Relaxed structures from a DFT study of AsEt3 adsorbed on α-cristobalite SiO2(101) with 4.9 single silanols per nm²

They can include metastable forms and reference structures, such as a clean host or a free molecule. Learned potentials proposed many of the starting structures, and made any amorphous part.

A slab (AsC6H31O64Si32), relaxed in r2SCAN+rVV10 with the first 40 atoms held:
134
Lattice="12.8567 0 0 -2.0524 12.6918 0 0 0 32" pbc="T T F"
H 7.08 2.814 5
H 3.353 5.987 5
H -0.375 9.16 5
H 8.755 12.333 5
H 1.73 0.184 5.474
H 10.859 3.357 5.474
H 7.132 6.53 5.474
H 3.405 9.703 5.474
O 5.86 1.102 6.332
O 2.133 4.275 6.332
O 11.262 7.448 6.332
O 7.535 10.621 6.332
Si 6.589 2.542 6.355
Si 2.862 5.715 6.355
Si -0.866 8.888 6.355
Si 8.264 12.061 6.355
Si 2.254 0.294 6.843
O 9.267 0.518 6.773
Si 11.383 3.467 6.843
O 5.539 3.691 6.773
Si 7.656 6.64 6.843
O 1.812 6.864 6.773
Si 3.929 9.813 6.843
O 10.941 10.037 6.773
O 0 2.816 6.898
O 9.129 5.989 6.898
O 5.402 9.162 6.898
O 1.675 12.335 6.898
Si 5.232 0.017 7.345
O 2.383 1.84 7.29
Si 1.505 3.19 7.345
O 11.512 5.013 7.29
Si 10.634 6.363 7.345
O 7.785 8.186 7.29
Si 6.907 9.536 7.345
O 4.058 11.358 7.29
O 7.806 2.577 7.414
O 4.078 5.75 7.414
O 0.351 8.923 7.414
O 9.48 12.096 7.414
Si 9.106 1.72 7.853
O 10.408 2.675 7.864
Si 5.377 4.891 7.852
O 6.679 5.848 7.863
Si 1.649 8.064 7.853
O 2.953 9.018 7.864
Si 10.781 11.238 7.852
O -0.775 12.195 7.864
O 5.25 0.668 8.816
O 1.531 3.84 8.82
O 10.662 7.012 8.819
O 6.894 10.162 8.836
O 5.189 4.3 9.344
O 1.442 7.485 9.346
O 8.929 1.158 9.359
O 10.601 10.668 9.354
O 0.082 2.167 10.223
O 9.172 5.362 10.212
O 1.763 11.684 10.243
Si 4.583 0.419 10.258
Si 0.856 3.592 10.257
Si 9.974 6.77 10.251
O 5.457 8.55 10.335
Si 6.25 9.961 10.304
O 3.55 1.619 10.586
O -0.172 4.79 10.592
O 8.961 7.982 10.577
O 5.26 11.19 10.648
Si 9.4 1.394 10.891
Si 5.656 4.524 10.88
Si 1.924 7.684 10.881
Si 11.079 10.873 10.889
O 7.13 3.918 11.139
O 3.387 7.05 11.104
O -0.303 10.28 11.143
O 10.868 0.782 11.159
O 5.773 6.091 11.232
O 9.525 2.963 11.252
O 2.057 9.249 11.255
O -1.68 12.44 11.273
O 5.745 0.465 11.375
Si 12.424 1.14 11.371
O 2.011 3.611 11.39
Si 8.67 4.327 11.361
O 11.125 6.773 11.387
Si 4.919 7.453 11.409
O 7.444 9.98 11.4
Si 1.25 10.639 11.379
Si 3.332 2.741 11.735
Si -0.407 5.913 11.739
Si 8.752 9.092 11.739
O 4.606 3.733 11.827
O 0.861 6.91 11.83
O 10.036 10.073 11.831
Si 5.021 12.325 11.788
O 8.349 0.634 11.855
O -0.183 1.837 12.827
O 8.896 5.035 12.816
O 1.49 11.315 12.843
O 5.043 8.023 12.918
H 0.73 1.798 13.148
O 2.975 2.013 13.151
H 9.8 4.985 13.158
O -0.76 5.181 13.153
H 8.68 7.419 13.227
H 5.921 8.259 13.238
O 8.445 8.352 13.158
H 2.386 11.241 13.201
O 4.682 11.67 13.223
H 3.376 1.153 13.317
H -0.389 4.305 13.301
H 8.71 12.178 13.439
H 5.354 11.715 13.941
H 10.452 1.985 14.15
H 8.756 10.616 14.225
H 8.709 2.244 14.259
C 8.805 11.69 14.411
H -1.896 11.757 14.47
C 9.637 2.232 14.835
C 10.112 12.056 15.093
H 9.809 3.248 15.201
H 12.247 0.439 15.26
As 7.138 12.103 15.376
C 9.563 1.244 15.99
H 10.224 11.551 16.054
H 8.298 9.328 16.18
H 6.553 9.276 16.409
H 10.491 1.23 16.567
H 8.755 1.505 16.678
C 7.489 9.628 16.849
C 7.467 11.136 17.059
H 8.404 11.494 17.49
H 6.663 11.425 17.74
H 7.629 9.1 17.794

A slab (AsC6H31O64Si32), relaxed in r2SCAN+rVV10 with the first 40 atoms held:
134
Lattice="12.8567 0 0 -2.0524 12.6918 0 0 0 32" pbc="T T F"
H 7.08 2.814 5
H 3.353 5.987 5
H -0.375 9.16 5
H 8.755 12.333 5
H 1.73 0.184 5.474
H 10.859 3.357 5.474
H 7.132 6.53 5.474
H 3.405 9.703 5.474
O 5.86 1.102 6.332
O 2.133 4.275 6.332
O 11.262 7.448 6.332
O 7.535 10.621 6.332
Si 6.589 2.542 6.355
Si 2.862 5.715 6.355
Si -0.866 8.888 6.355
Si 8.264 12.061 6.355
Si 2.254 0.294 6.843
O 9.267 0.518 6.773
Si 11.383 3.467 6.843
O 5.539 3.691 6.773
Si 7.656 6.64 6.843
O 1.812 6.864 6.773
Si 3.929 9.813 6.843
O 10.941 10.037 6.773
O 0 2.816 6.898
O 9.129 5.989 6.898
O 5.402 9.162 6.898
O 1.675 12.335 6.898
Si 5.232 0.017 7.345
O 2.383 1.84 7.29
Si 1.505 3.19 7.345
O 11.512 5.013 7.29
Si 10.634 6.363 7.345
O 7.785 8.186 7.29
Si 6.907 9.536 7.345
O 4.058 11.358 7.29
O 7.806 2.577 7.414
O 4.078 5.75 7.414
O 0.351 8.923 7.414
O 9.48 12.096 7.414
Si 9.1 1.718 7.849
O 10.409 2.667 7.867
Si 5.38 4.894 7.852
O 6.681 5.85 7.862
Si 1.65 8.064 7.855
O 2.953 9.019 7.864
Si 10.778 11.239 7.857
O -0.773 12.19 7.864
O 5.239 0.646 8.831
O 1.547 3.808 8.834
O 10.668 7.002 8.824
O 6.947 10.179 8.821
O 8.846 1.148 9.339
O 5.209 4.332 9.356
O 1.456 7.494 9.355
O 10.569 10.697 9.366
O 0.118 2.119 10.248
O 9.249 5.29 10.219
O 5.466 8.498 10.194
Si 6.261 9.908 10.248
Si 4.584 0.404 10.284
Si 0.895 3.542 10.282
Si 10.01 6.721 10.264
O 1.747 11.677 10.272
O 3.581 1.617 10.637
O -0.135 4.748 10.6
O 8.972 7.91 10.609
O 5.241 11.11 10.583
Si 9.365 1.315 10.86
Si 5.684 4.55 10.89
Si 1.925 7.691 10.894
Si 11.035 10.875 10.909
O 10.834 0.669 10.991
O 7.156 3.938 11.144
O 3.407 7.097 11.128
O -0.348 10.261 11.118
O 9.504 2.869 11.28
O 5.8 6.116 11.273
O 2.021 9.254 11.289
O 5.761 0.405 11.394
Si 12.345 1.119 11.358
O 2.039 3.559 11.422
Si 8.712 4.273 11.369
O 11.167 6.737 11.392
Si 4.95 7.484 11.355
O 7.411 9.898 11.386
Si 1.193 10.637 11.393
O -1.727 12.424 11.363
Si -0.369 5.867 11.747
Si 8.735 9.04 11.746
Si 5.016 12.219 11.741
O 8.346 0.52 11.839
Si 3.394 2.745 11.795
O 4.631 3.782 11.834
O 0.891 6.877 11.836
O 9.995 10.047 11.837
O 12.437 1.919 12.769
O 8.965 4.977 12.822
O 5.171 8.218 12.8
O 1.342 11.308 12.867
H 9.879 4.94 13.142
O -0.713 5.125 13.157
H 6.069 8.16 13.155
O 8.395 8.312 13.165
H 4.929 10.531 13.21
H 2.238 11.423 13.205
O 4.714 11.471 13.157
O 3.308 2.079 13.264
H -0.367 4.228 13.256
H 8.719 7.411 13.281
H 2.81 1.262 13.354
H 11.771 1.649 13.447
H 7.614 11.424 13.529
H 9.07 11.115 14.449
C 8.045 11.484 14.531
H 8.308 3.142 14.581
H 7.742 0.692 14.654
As 10.238 0.725 14.899
H 7.25 9.609 15.239
C 8.384 1.139 15.415
C 8.143 2.636 15.533
C 7.238 10.664 15.524
H 6.199 10.993 15.563
H 7.115 2.84 15.84
H 0.246 0.928 15.968
H 10.582 11.945 16.245
H 8.804 3.096 16.271
H 8.181 0.625 16.358
H 7.648 10.729 16.534
C 12.527 0.271 16.624
C 11.066 0.692 16.686
H 10.967 1.705 17.083
H 10.483 0.031 17.332
H 0.134 0.302 17.612

A slab (AsC6H31O64Si32), relaxed in r2SCAN+rVV10 with the first 40 atoms held:
134
Lattice="12.8567 0 0 -2.0524 12.6918 0 0 0 32" pbc="T T F"
H 7.08 2.814 5
H 3.353 5.987 5
H -0.375 9.16 5
H 8.755 12.333 5
H 1.73 0.184 5.474
H 10.859 3.357 5.474
H 7.132 6.53 5.474
H 3.405 9.703 5.474
O 5.86 1.102 6.332
O 2.133 4.275 6.332
O 11.262 7.448 6.332
O 7.535 10.621 6.332
Si 6.589 2.542 6.355
Si 2.862 5.715 6.355
Si -0.866 8.888 6.355
Si 8.264 12.061 6.355
Si 2.254 0.294 6.843
O 9.267 0.518 6.773
Si 11.383 3.467 6.843
O 5.539 3.691 6.773
Si 7.656 6.64 6.843
O 1.812 6.864 6.773
Si 3.929 9.813 6.843
O 10.941 10.037 6.773
O 0 2.816 6.898
O 9.129 5.989 6.898
O 5.402 9.162 6.898
O 1.675 12.335 6.898
Si 5.232 0.017 7.345
O 2.383 1.84 7.29
Si 1.505 3.19 7.345
O 11.512 5.013 7.29
Si 10.634 6.363 7.345
O 7.785 8.186 7.29
Si 6.907 9.536 7.345
O 4.058 11.358 7.29
O 7.806 2.577 7.414
O 4.078 5.75 7.414
O 0.351 8.923 7.414
O 9.48 12.096 7.414
Si 5.376 4.893 7.85
Si 10.775 11.236 7.85
Si 9.106 1.72 7.853
O 10.409 2.673 7.864
O 6.681 5.844 7.865
Si 1.652 8.067 7.852
O 2.954 9.022 7.864
O -0.774 12.187 7.866
O 5.269 0.629 8.838
O 1.51 3.818 8.833
O 10.681 6.994 8.825
O 6.944 10.179 8.822
O 5.159 4.327 9.347
O 10.537 10.651 9.335
O 8.907 1.164 9.355
O 1.475 7.511 9.359
O 9.263 5.296 10.237
O 5.537 8.465 10.217
Si 4.627 0.381 10.293
O 0.135 2.13 10.301
Si 0.882 3.567 10.298
Si 10.034 6.72 10.272
Si 6.294 9.897 10.265
O 1.744 11.681 10.274
O 3.625 1.599 10.63
O 8.993 7.91 10.599
O 5.253 11.077 10.619
O -0.141 4.76 10.664
Si 9.405 1.341 10.886
Si 5.682 4.506 10.868
Si 1.965 7.704 10.891
Si 11.052 10.82 10.859
O 7.151 3.862 11.033
O -0.333 10.17 11.003
O 10.877 0.714 11.076
O 3.444 7.102 11.113
O 9.51 2.893 11.329
O 5.812 6.061 11.286
O 2.057 9.264 11.319
Si 1.178 10.617 11.348
O -1.667 12.375 11.267
O 5.783 0.353 11.422
Si 12.417 1.07 11.392
O 2.075 3.596 11.391
Si 8.68 4.28 11.357
O 11.19 6.744 11.399
Si 4.993 7.451 11.364
O 7.457 9.907 11.388
Si 8.765 9.028 11.749
O 8.368 0.537 11.826
Si 3.383 2.729 11.762
O 4.659 3.723 11.847
Si -0.332 5.912 11.798
O 0.934 6.911 11.841
O 10.038 10.023 11.839
Si 5.07 12.2 11.777
O 8.864 5.064 12.77
O 5.199 8.158 12.823
O 1.302 11.371 12.793
O 12.536 1.689 12.886
H 6.111 8.182 13.146
H 0.561 1.906 13.21
O 3.071 2.026 13.196
H 8.74 7.373 13.238
O 8.423 8.282 13.157
H 4.845 10.532 13.236
O 4.929 11.492 13.228
H 3.406 1.131 13.322
O -0.465 5.29 13.284
H 11.634 4.722 13.447
H 5.931 2.293 13.54
H 8.474 4.628 13.568
H 1.161 10.843 13.583
H 7.261 1.278 14.053
C 6.452 1.912 14.419
H 5.281 5.569 14.484
H 4.363 4.075 14.644
H 5.144 0.247 14.796
As 7.368 3.463 15.211
C 4.841 4.878 15.208
C 5.518 1.129 15.325
H 10.02 1.991 15.542
H 4.662 1.727 15.639
H 8.813 0.724 15.723
H 4.058 5.418 15.743
H 6.029 0.765 16.219
C 9.299 1.555 16.237
C 5.888 4.333 16.17
C 8.287 2.586 16.716
H 6.337 5.134 16.763
H 5.456 3.612 16.867
H 9.86 1.138 17.076
H 8.774 3.383 17.282
H 7.534 2.136 17.368

A slab (AsC6H31O64Si32), relaxed in r2SCAN+rVV10 with the first 40 atoms held:
134
Lattice="12.8567 0 0 -2.0524 12.6918 0 0 0 32" pbc="T T F"
H 7.08 2.814 5
H 3.353 5.987 5
H -0.375 9.16 5
H 8.755 12.333 5
H 1.73 0.184 5.474
H 10.859 3.357 5.474
H 7.132 6.53 5.474
H 3.405 9.703 5.474
O 5.86 1.102 6.332
O 2.133 4.275 6.332
O 11.262 7.448 6.332
O 7.535 10.621 6.332
Si 6.589 2.542 6.355
Si 2.862 5.715 6.355
Si -0.866 8.888 6.355
Si 8.264 12.061 6.355
Si 2.254 0.294 6.843
O 9.267 0.518 6.773
Si 11.383 3.467 6.843
O 5.539 3.691 6.773
Si 7.656 6.64 6.843
O 1.812 6.864 6.773
Si 3.929 9.813 6.843
O 10.941 10.037 6.773
O 0 2.816 6.898
O 9.129 5.989 6.898
O 5.402 9.162 6.898
O 1.675 12.335 6.898
Si 5.232 0.017 7.345
O 2.383 1.84 7.29
Si 1.505 3.19 7.345
O 11.512 5.013 7.29
Si 10.634 6.363 7.345
O 7.785 8.186 7.29
Si 6.907 9.536 7.345
O 4.058 11.358 7.29
O 7.806 2.577 7.414
O 4.078 5.75 7.414
O 0.351 8.923 7.414
O 9.48 12.096 7.414
Si 9.106 1.72 7.851
O 10.408 2.675 7.865
Si 5.374 4.892 7.85
O 6.68 5.843 7.865
Si 1.652 8.066 7.852
O 2.954 9.022 7.862
Si 10.779 11.237 7.854
O -0.775 12.192 7.864
O 5.265 0.656 8.825
O 1.508 3.824 8.829
O 10.668 6.987 8.831
O 6.938 10.174 8.825
O 5.136 4.323 9.342
O 8.915 1.148 9.35
O 1.476 7.502 9.355
O 10.584 10.663 9.352
O 9.173 5.351 10.242
O 5.504 8.483 10.23
O 1.725 11.688 10.211
Si 4.579 0.403 10.257
O 0.059 2.178 10.276
Si 0.852 3.593 10.284
Si 10.002 6.743 10.277
Si 6.271 9.909 10.264
O 3.569 1.613 10.593
O -0.154 4.805 10.633
O 8.997 7.97 10.594
O 5.238 11.106 10.599
Si 9.376 1.356 10.888
Si 5.643 4.503 10.868
Si 1.948 7.723 10.889
Si 11.056 10.874 10.889
O 7.112 3.862 11.028
O 3.419 7.111 11.144
O -0.327 10.265 11.13
O 10.842 0.743 11.152
O 9.481 2.918 11.286
Si 8.636 4.296 11.349
O 5.78 6.062 11.273
O 2.068 9.292 11.262
O -1.688 12.44 11.261
O 5.727 0.39 11.398
Si 12.389 1.126 11.396
O 2.03 3.597 11.392
O 11.148 6.74 11.415
Si 4.973 7.456 11.376
O 7.425 9.936 11.399
Si 1.216 10.657 11.36
Si 8.753 9.077 11.749
Si 5.007 12.232 11.739
O 8.313 0.559 11.818
Si 3.34 2.725 11.751
O 4.616 3.718 11.842
Si -0.353 5.93 11.791
O 0.888 6.964 11.834
O 10.01 10.091 11.844
O 8.817 5.018 12.792
O 5.216 8.155 12.831
O 1.43 11.37 12.815
O -0.285 1.774 12.877
H 3.274 1.061 13.245
H 0.62 1.941 13.171
O 3.013 1.986 13.164
H 6.125 8.11 13.161
O 8.412 8.334 13.159
H 2.324 11.31 13.177
O 4.712 11.508 13.171
O -0.453 5.266 13.262
H 8.79 7.456 13.29
H 5.017 10.598 13.269
H 11.828 4.502 13.371
H 9.117 4.422 13.516
H 6.8 2.718 13.804
H 9.367 0.56 13.98
H 6.957 1.113 14.522
H 10.985 0.803 14.594
C 6.744 2.161 14.744
C 9.93 0.861 14.865
H 5.71 2.222 15.093
As 9.557 2.783 15.098
C 7.71 2.713 15.785
H -0.458 3.706 15.82
H 7.801 11.621 15.82
C 7.546 12.659 16.048
H 7.451 3.74 16.054
H 12.316 2.007 16.282
H 6.483 12.685 16.291
C 12.033 3.017 16.585
H 7.693 2.121 16.703
C 10.528 3.141 16.772
H 10.156 0.248 16.944
H 10.252 4.154 17.074
H 10.16 2.459 17.542
H -0.292 3.244 17.512
